Relaxed structures from a DFT study of one Ni atom on free-standing monolayer 1H-WS2 with O in place of one S of the upper face

They can include metastable forms and reference structures, such as a clean host or a free molecule. Learned potentials proposed many of the starting structures, and made any amorphous part.

A slab (NiOS53W27, net moment 2 μB), relaxed in r2SCAN+rVV10:
82
Lattice="14.2655 8.2362 0 -14.2655 8.2362 0 0 0 17" pbc="T T F"
S -0.004 0.002 6.471
S -4.758 2.746 6.638
S -1.598 2.746 6.599
S 1.598 2.739 6.59
S 4.758 2.747 6.621
S -9.505 5.487 6.615
S -6.338 5.487 6.636
S -3.172 5.484 6.634
S 0 5.498 6.613
S 3.173 5.486 6.625
S 6.34 5.492 6.63
S 9.504 5.486 6.613
S -11.094 8.248 6.586
S -7.927 8.236 6.626
S -4.755 8.234 6.635
S -1.587 8.234 6.63
S 1.587 8.238 6.628
S 4.756 8.236 6.635
S 7.93 8.241 6.634
S 11.088 8.246 6.599
S -6.341 10.978 6.628
S -3.165 10.98 6.625
S 0 10.977 6.621
S 3.168 10.982 6.627
S 6.344 10.981 6.636
S -1.573 13.718 6.59
S 1.575 13.719 6.587
W -1.534 0.885 8.092
W -12.728 9.119 8.107
W 0.003 14.698 8.107
W -3.168 3.647 8.197
W 0.007 3.65 8.157
W 3.164 3.647 8.18
W -6.339 3.66 8.204
W 6.339 3.659 8.191
W -11.111 6.414 8.153
W -7.932 6.407 8.19
W -4.755 6.404 8.198
W -1.582 6.4 8.19
W 1.586 6.402 8.184
W 4.753 6.402 8.194
W 7.931 6.406 8.19
W -9.527 9.151 8.178
W -6.345 9.15 8.194
W -3.168 9.154 8.194
W 0 9.152 8.191
W 3.168 9.155 8.194
W 6.341 9.151 8.198
W 9.522 9.156 8.197
W -4.752 11.897 8.184
W -1.576 11.908 8.181
W 1.577 11.91 8.179
W 4.75 11.901 8.19
W -3.158 14.64 8.157
O -14.25 8.227 9.238
S 1.556 2.681 9.714
S -9.536 5.505 9.74
S 0.007 5.473 9.74
S 3.163 5.474 9.75
S -11.161 8.238 9.713
S -9.521 10.974 9.747
S -3.16 10.995 9.75
S 0.001 10.994 9.747
S -4.736 13.729 9.74
S -1.544 13.783 9.714
S 1.55 13.783 9.714
S -4.745 2.739 9.767
S -1.541 2.761 9.783
S -6.347 5.495 9.76
S -3.165 5.484 9.757
S 6.343 5.489 9.755
S -7.945 8.238 9.751
S -4.756 8.239 9.758
S -1.583 8.233 9.755
S 1.584 8.233 9.753
S 4.752 8.235 9.758
S 7.933 8.235 9.757
S 11.103 8.189 9.783
S -6.338 10.984 9.753
S 3.158 10.996 9.751
S 6.333 10.984 9.76
Ni -1.432 0.826 10.529

A slab (NiOS53W27, net moment 2 μB), relaxed in r2SCAN+rVV10:
82
Lattice="14.2655 8.2362 0 -14.2655 8.2362 0 0 0 17" pbc="T T F"
S 14.261 8.234 6.641
S -4.76 2.748 6.743
S -1.596 2.729 6.72
S 1.601 2.747 6.703
S 4.767 2.753 6.735
S -9.512 5.493 6.726
S -6.342 5.494 6.738
S -3.172 5.481 6.74
S 0 5.489 6.726
S 3.177 5.49 6.736
S -11.087 8.25 6.703
S -7.923 8.243 6.736
S -4.755 8.237 6.746
S -1.588 8.233 6.741
S 1.586 8.234 6.738
S 4.755 8.237 6.746
S -0.001 10.977 6.743
S 3.16 10.986 6.74
S 6.336 10.981 6.741
S 1.565 13.727 6.721
S 6.351 5.496 6.753
S 9.526 5.5 6.771
S 7.928 8.238 6.756
S 11.099 8.237 6.776
S -6.331 10.989 6.752
S -3.168 10.984 6.756
S -1.583 13.731 6.776
W 1.564 0.903 8.228
W -1.529 0.893 8.275
W -3.166 3.65 8.303
W 0.004 3.645 8.275
W -6.346 3.667 8.304
W 3.169 3.653 8.292
W 6.343 3.663 8.311
W -11.107 6.418 8.275
W -7.933 6.411 8.296
W -4.755 6.402 8.304
W -1.583 6.397 8.298
W 1.585 6.397 8.296
W 4.754 6.405 8.309
W 7.929 6.409 8.325
W -3.169 9.147 8.311
W 0.002 9.144 8.304
W -9.518 9.155 8.292
W -6.342 9.152 8.309
W 3.166 9.154 8.305
W 6.336 9.155 8.311
W 9.506 9.165 8.313
W -4.751 11.899 8.325
W -1.576 11.887 8.312
W 1.577 11.906 8.303
W 4.747 11.904 8.299
W 0.008 14.702 8.275
W 11.094 6.406 8.354
O 0.083 0.048 9.398
S 1.57 2.7 9.833
S -11.142 8.246 9.833
S -1.554 2.711 9.85
S 4.747 2.741 9.862
S -4.76 2.76 9.869
S -9.53 5.505 9.852
S -6.35 5.497 9.865
S -3.165 5.48 9.865
S 0.002 5.468 9.852
S 3.164 5.478 9.863
S 6.335 5.491 9.879
S 9.508 5.49 9.902
S -7.94 8.238 9.863
S -4.757 8.23 9.87
S -1.581 8.224 9.867
S 1.585 8.226 9.864
S 4.748 8.239 9.871
S 7.919 8.247 9.88
S -6.343 10.978 9.879
S -3.164 10.971 9.879
S 0.01 10.971 9.869
S 3.163 10.992 9.865
S 6.331 10.992 9.867
S 1.57 13.772 9.85
S 11.057 8.272 9.955
S -1.573 13.677 9.954
Ni 12.911 7.455 10.359

A slab (NiOS53W27, net moment 2 μB), relaxed in r2SCAN+rVV10:
82
Lattice="14.2655 8.2362 0 -14.2655 8.2362 0 0 0 17" pbc="T T F"
S 14.263 8.235 6.388
S -1.597 2.735 6.52
S 1.596 2.737 6.515
S 4.761 2.75 6.55
S -9.508 5.489 6.538
S -0.001 5.495 6.538
S 11.095 8.244 6.54
S -11.098 8.25 6.515
S -1.579 13.723 6.539
S 1.57 13.723 6.52
S -4.761 2.748 6.552
S -6.341 5.493 6.556
S -3.173 5.486 6.554
S 3.171 5.487 6.553
S 6.341 5.493 6.564
S 9.51 5.491 6.566
S -7.929 8.24 6.553
S -4.755 8.237 6.564
S -1.59 8.236 6.559
S 1.586 8.235 6.556
S 4.756 8.237 6.565
S 7.925 8.238 6.564
S -6.338 10.982 6.564
S -3.169 10.982 6.563
S -0.002 10.976 6.551
S 3.164 10.983 6.554
S 6.337 10.978 6.56
W -1.513 0.884 8.045
W 1.525 0.881 8.035
W 0.008 14.721 8.045
W -3.164 3.646 8.11
W 0.001 3.645 8.08
W 3.162 3.645 8.106
W -6.343 3.664 8.119
W 6.338 3.66 8.125
W -11.109 6.416 8.08
W -7.934 6.409 8.113
W -4.755 6.402 8.122
W -1.584 6.397 8.114
W 1.583 6.397 8.113
W 4.749 6.402 8.124
W 7.924 6.415 8.13
W 11.109 6.414 8.086
W -6.347 9.149 8.124
W 0.001 9.148 8.119
W -9.528 9.153 8.106
W -3.169 9.152 8.13
W 3.166 9.155 8.122
W 6.341 9.153 8.13
W 9.514 9.159 8.117
W -4.749 11.892 8.13
W -1.577 11.897 8.117
W 1.575 11.91 8.109
W 4.747 11.903 8.114
O 0.008 0.005 9.128
S -1.548 2.693 9.644
S 1.554 2.683 9.64
S -11.165 8.242 9.64
S 1.557 13.786 9.644
S 4.74 2.737 9.676
S -4.75 2.75 9.679
S -9.535 5.506 9.665
S -6.349 5.494 9.681
S -3.163 5.474 9.679
S 0 5.463 9.665
S 3.158 5.471 9.678
S 6.332 5.491 9.689
S 9.478 5.472 9.732
S -7.949 8.236 9.678
S -4.758 8.232 9.688
S -1.582 8.227 9.683
S 1.583 8.228 9.681
S 4.75 8.236 9.688
S 7.939 8.244 9.692
S 11.163 8.309 9.694
S -6.344 10.975 9.689
S -3.157 10.99 9.692
S 0.006 10.984 9.679
S 3.158 10.997 9.679
S 6.333 10.99 9.684
S -1.488 13.75 9.694
Ni 11.129 6.425 10.612

A slab (NiOS53W27, net moment 2 μB), relaxed in r2SCAN+rVV10:
82
Lattice="14.2655 8.2362 0 -14.2655 8.2362 0 0 0 17" pbc="T T F"
Ni -1.627 0.939 6.405
S -14.209 8.203 7.214
S 1.603 2.742 7.405
S -4.768 2.752 7.442
S -1.596 2.809 7.36
S -9.507 5.488 7.447
S 0.005 5.507 7.441
S -11.085 8.248 7.416
S 11.034 8.213 7.361
S -4.767 13.713 7.441
S -1.574 13.712 7.405
S 1.579 13.711 7.416
S -6.344 5.496 7.464
S -3.179 5.499 7.456
S 3.173 5.491 7.459
S 6.337 5.491 7.465
S -7.926 8.239 7.462
S -4.758 8.238 7.471
S -1.587 8.238 7.465
S 1.587 8.239 7.466
S 4.751 8.236 7.471
S 7.913 8.239 7.456
S -9.502 10.984 7.453
S -6.342 10.977 7.466
S -3.17 10.978 7.459
S 0.002 10.972 7.453
S 3.167 10.98 7.462
S 6.333 10.981 7.464
W -1.521 0.878 8.921
W 1.529 0.884 8.921
W -0.002 14.705 8.921
W -3.175 3.649 8.999
W 0.011 3.646 8.97
W 3.164 3.645 9.005
W -6.343 3.661 9.02
W 6.339 3.66 9.027
W -11.113 6.416 8.983
W -7.935 6.409 9.023
W -4.756 6.405 9.03
W -1.584 6.398 9.017
W 1.584 6.401 9.021
W 4.753 6.402 9.03
W 7.932 6.408 9.017
W -9.526 9.153 9.012
W -6.346 9.151 9.032
W -3.169 9.154 9.03
W -0.001 9.151 9.027
W 3.167 9.155 9.032
W 6.34 9.152 9.03
W 9.517 9.16 8.999
W -4.752 11.899 9.021
W -1.575 11.909 9.005
W 1.575 11.908 9.012
W 4.747 11.903 9.023
W -3.153 14.639 8.97
O -0.005 0.002 9.99
S -1.551 2.673 10.515
S 1.55 2.678 10.532
S -11.172 8.243 10.54
S 11.175 8.242 10.515
S -1.545 13.79 10.532
S 1.54 13.789 10.54
S -4.743 2.737 10.572
S 4.74 2.739 10.58
S -9.54 5.507 10.573
S -6.347 5.49 10.588
S -3.162 5.469 10.58
S -0.001 5.457 10.566
S 3.161 5.468 10.583
S 6.347 5.493 10.588
S 9.538 5.507 10.566
S -7.948 8.238 10.587
S -4.756 8.236 10.594
S -1.584 8.228 10.588
S 1.581 8.231 10.591
S 4.754 8.235 10.595
S 7.947 8.239 10.58
S -6.338 10.986 10.591
S -3.156 11 10.583
S -0.003 10.997 10.58
S 3.156 10.999 10.587
S 6.337 10.987 10.588

A slab (NiOS53W27, net moment 2 μB), relaxed in r2SCAN+rVV10:
82
Lattice="14.2655 8.2362 0 -14.2655 8.2362 0 0 0 17" pbc="T T F"
Ni 12.66 7.31 6.558
S 0.139 0.082 6.957
S 10.97 8.335 7.123
S -1.563 13.57 7.123
S -1.599 2.777 7.208
S 1.62 2.764 7.247
S 9.476 5.472 7.237
S -11.062 8.258 7.247
S 1.605 13.7 7.208
S -4.787 2.777 7.284
S 4.767 2.752 7.297
S -9.497 5.487 7.283
S -6.346 5.499 7.313
S -3.178 5.497 7.299
S 0.003 5.505 7.284
S 3.175 5.494 7.306
S 6.327 5.491 7.301
S -7.92 8.239 7.306
S -4.76 8.227 7.317
S -1.588 8.226 7.31
S 1.588 8.228 7.313
S 4.745 8.237 7.317
S 7.888 8.248 7.287
S -3.179 10.945 7.287
S 0.011 10.939 7.284
S -6.347 10.971 7.301
S 3.171 10.972 7.299
S 6.33 10.985 7.31
W -1.531 0.895 8.666
W 1.542 0.89 8.745
W 11.104 6.411 8.721
W 0.009 14.7 8.667
W -3.166 3.645 8.832
W 0.001 3.642 8.803
W -11.111 6.417 8.803
W 7.929 6.411 8.839
W 9.497 9.169 8.828
W -4.75 11.898 8.839
W -1.577 11.877 8.828
W 1.573 11.908 8.832
W -6.351 3.668 8.871
W 3.171 3.651 8.853
W 6.343 3.662 8.867
W -7.937 6.412 8.869
W -4.757 6.399 8.878
W -1.585 6.392 8.864
W 1.584 6.394 8.869
W 4.753 6.404 8.877
W -3.171 9.142 8.873
W 0 9.139 8.871
W -9.519 9.157 8.853
W -6.343 9.151 8.877
W 3.163 9.154 8.878
W 6.331 9.155 8.873
W 4.743 11.904 8.864
O 14.251 8.229 9.74
S -1.55 2.643 10.334
S 11.182 8.234 10.276
S -1.544 13.804 10.276
S 1.514 13.809 10.334
S -4.742 2.736 10.409
S 1.549 2.674 10.366
S 4.747 2.741 10.425
S -0.003 5.443 10.41
S -6.353 5.493 10.439
S -3.161 5.455 10.424
S 3.164 5.47 10.433
S 6.359 5.497 10.425
S 9.566 5.524 10.361
S -11.176 8.241 10.366
S -7.947 8.242 10.433
S -4.756 8.233 10.442
S -1.585 8.222 10.436
S 1.58 8.225 10.439
S 4.751 8.238 10.442
S 7.946 8.236 10.412
S -6.326 10.996 10.426
S -3.16 11.001 10.412
S -0.002 10.998 10.41
S 3.144 11.008 10.424
S 6.328 10.989 10.436
S 4.711 13.749 10.409

A slab (NiOS53W27, net moment 2 μB), relaxed in r2SCAN+rVV10:
82
Lattice="14.2655 8.2362 0 -14.2655 8.2362 0 0 0 17" pbc="T T F"
Ni -0.001 1.849 6.56
S -0.001 16.307 6.954
S -1.734 2.803 7.12
S 1.732 2.802 7.12
S -0.001 5.529 7.236
S -11.062 8.23 7.205
S 11.06 8.23 7.205
S -1.584 13.685 7.245
S 1.582 13.685 7.245
S -6.349 5.496 7.308
S -3.199 5.515 7.285
S 3.197 5.515 7.285
S 6.347 5.496 7.308
S -7.917 8.238 7.297
S -4.762 8.243 7.315
S -1.592 8.246 7.299
S 1.59 8.246 7.3
S 4.759 8.243 7.315
S 7.914 8.238 7.297
S -9.468 10.992 7.282
S -6.332 10.981 7.311
S -3.171 10.974 7.305
S -0.001 10.966 7.295
S 3.169 10.974 7.305
S 6.33 10.981 7.311
S 9.466 10.992 7.282
S -4.768 13.715 7.282
S 4.765 13.715 7.282
W -0.001 3.65 8.719
W -12.725 9.112 8.665
W 12.723 9.112 8.665
W -0.001 14.69 8.744
W -3.192 3.662 8.826
W 3.19 3.661 8.826
W -1.588 6.399 8.838
W 1.586 6.399 8.838
W -9.526 9.154 8.83
W 9.524 9.154 8.83
W -3.154 14.648 8.801
W 3.152 14.648 8.801
W -7.938 6.411 8.862
W -4.764 6.409 8.871
W 4.762 6.409 8.872
W 7.936 6.411 8.862
W -0.001 9.147 8.865
W -6.346 9.154 8.877
W -3.17 9.152 8.875
W 3.168 9.153 8.875
W 6.344 9.154 8.877
W -7.915 11.901 8.869
W -4.746 11.902 8.867
W -1.577 11.899 8.852
W 1.575 11.899 8.852
W 4.744 11.902 8.867
W 7.913 11.901 8.869
O -0.001 0.014 9.738
S -1.54 2.669 10.274
S 1.538 2.669 10.274
S -11.202 8.254 10.332
S 11.2 8.254 10.332
S -4.741 2.736 10.407
S 4.739 2.736 10.407
S -0.001 5.425 10.36
S -9.552 5.516 10.408
S -6.354 5.496 10.434
S -3.16 5.471 10.41
S 3.158 5.471 10.41
S 6.352 5.496 10.434
S 9.549 5.516 10.408
S -7.962 8.244 10.422
S -4.759 8.237 10.44
S -1.581 8.215 10.424
S 1.579 8.215 10.424
S 4.757 8.237 10.44
S 7.959 8.244 10.422
S -6.334 10.989 10.438
S -3.156 10.996 10.432
S -0.001 10.989 10.424
S 3.154 10.996 10.432
S 6.332 10.989 10.438
S -1.542 13.793 10.364
S 1.54 13.793 10.364

A slab (NiOS53W27, net moment 2 μB), relaxed in r2SCAN+rVV10:
82
Lattice="14.2655 8.2362 0 -14.2655 8.2362 0 0 0 17" pbc="T T F"
S -0.001 16.433 6.578
S -4.763 2.75 6.679
S -1.594 2.722 6.661
S 1.591 2.722 6.661
S 4.761 2.75 6.679
S -6.337 5.494 6.688
S -3.17 5.483 6.687
S -0.001 5.486 6.679
S 3.167 5.483 6.687
S 6.335 5.494 6.688
S -11.1 8.247 6.671
S -7.921 8.242 6.686
S -4.743 8.244 6.706
S -1.587 8.237 6.716
S 1.584 8.237 6.716
S 4.741 8.244 6.706
S 7.919 8.242 6.686
S 11.098 8.247 6.671
S -6.326 10.985 6.7
S -3.141 10.995 6.744
S 3.139 10.995 6.744
S 6.324 10.985 6.7
S -4.756 13.722 6.695
S 4.754 13.722 6.695
S -0.001 10.993 6.8
S -1.556 13.712 6.773
S 1.554 13.712 6.773
W -1.529 0.882 8.198
W 1.527 0.882 8.198
W -3.166 3.642 8.241
W -0.001 3.636 8.224
W 3.163 3.642 8.241
W -11.082 6.431 8.25
W -9.516 9.161 8.242
W 9.514 9.161 8.242
W -6.342 3.663 8.251
W 6.34 3.663 8.251
W -7.921 6.412 8.251
W -4.751 6.4 8.256
W -1.586 6.385 8.256
W 1.584 6.385 8.256
W 4.749 6.4 8.256
W 7.919 6.412 8.251
W 11.079 6.431 8.25
W -3.17 9.149 8.287
W -0.001 9.118 8.29
W 3.168 9.149 8.287
W -6.342 9.153 8.26
W 6.339 9.153 8.26
W -4.755 11.902 8.277
W 4.752 11.902 8.277
W -0.001 14.731 8.29
W -1.59 11.899 8.355
W 1.588 11.899 8.355
O -0.001 0.029 9.315
S -4.751 2.745 9.809
S -1.559 2.691 9.788
S 1.556 2.691 9.788
S 4.749 2.745 9.809
S -9.494 5.512 9.82
S -6.339 5.491 9.815
S -3.167 5.463 9.814
S -0.001 5.452 9.807
S 3.165 5.463 9.814
S 6.336 5.491 9.815
S 9.492 5.512 9.82
S -7.938 8.242 9.814
S -4.766 8.225 9.83
S -1.597 8.193 9.84
S 1.595 8.193 9.84
S 4.763 8.225 9.83
S 7.936 8.242 9.814
S -11.135 8.274 9.794
S 11.133 8.274 9.794
S -6.351 10.983 9.825
S 6.349 10.983 9.825
S -3.195 10.977 9.872
S 3.193 10.977 9.872
S -1.698 13.874 9.938
S 1.696 13.874 9.938
S -0.001 10.846 9.963
Ni -0.001 12.854 10.422

A slab (NiOS53W27, net moment 2 μB), relaxed in r2SCAN+rVV10:
82
Lattice="14.2655 8.2362 0 -14.2655 8.2362 0 0 0 17" pbc="T T F"
S 14.251 8.235 6.639
S 4.745 2.742 6.741
S -6.356 5.489 6.74
S 6.328 5.489 6.74
S 9.498 5.486 6.725
S -11.119 8.247 6.719
S -7.947 8.237 6.739
S -4.77 8.23 6.745
S 4.741 8.23 6.745
S 7.919 8.236 6.739
S 11.09 8.247 6.719
S -6.351 10.976 6.737
S -3.18 10.97 6.735
S -0.014 10.962 6.734
S 3.151 10.97 6.735
S 6.323 10.976 6.737
S 9.492 10.978 6.742
S -1.592 13.707 6.702
S 1.564 13.707 6.702
S 4.739 13.722 6.725
S -1.597 2.736 6.774
S 1.569 2.735 6.774
S -3.184 5.482 6.754
S -0.014 5.466 6.77
S 3.155 5.482 6.754
S -1.598 8.218 6.751
S 1.57 8.218 6.751
W -0.014 14.661 8.227
W -3.197 3.651 8.311
W 3.169 3.651 8.311
W 6.334 3.657 8.303
W -7.949 6.403 8.297
W -4.774 6.402 8.309
W -1.6 6.395 8.324
W 1.571 6.395 8.324
W 4.746 6.402 8.309
W 7.92 6.403 8.297
W -12.742 9.108 8.273
W -9.536 9.148 8.302
W -6.358 9.147 8.303
W -3.183 9.146 8.308
W -0.014 9.142 8.31
W 3.155 9.146 8.308
W 6.33 9.147 8.303
W 9.508 9.147 8.302
W 12.714 9.108 8.273
W -4.761 11.895 8.295
W -1.592 11.896 8.291
W 1.564 11.896 8.291
W 4.733 11.895 8.295
W 7.903 11.893 8.303
W -3.168 14.64 8.274
W 3.14 14.64 8.274
W -0.014 3.655 8.352
O -0.014 16.372 9.397
S -11.156 8.221 9.849
S 11.127 8.221 9.849
S -1.567 13.757 9.832
S 1.539 13.757 9.832
S -6.367 5.488 9.866
S -3.196 5.484 9.878
S -0.014 5.486 9.9
S 3.168 5.484 9.878
S 6.339 5.487 9.866
S 9.518 5.494 9.851
S -7.952 8.231 9.864
S -4.774 8.235 9.869
S -1.601 8.234 9.877
S 1.573 8.234 9.877
S 4.746 8.235 9.869
S 7.923 8.231 9.864
S -9.51 10.973 9.868
S -6.345 10.981 9.863
S -3.176 10.988 9.862
S -0.014 10.985 9.861
S 3.147 10.988 9.862
S 6.317 10.98 9.863
S 9.481 10.972 9.868
S 4.72 13.731 9.851
S -1.648 2.754 9.953
S 1.619 2.753 9.952
Ni -0.015 1.556 10.361
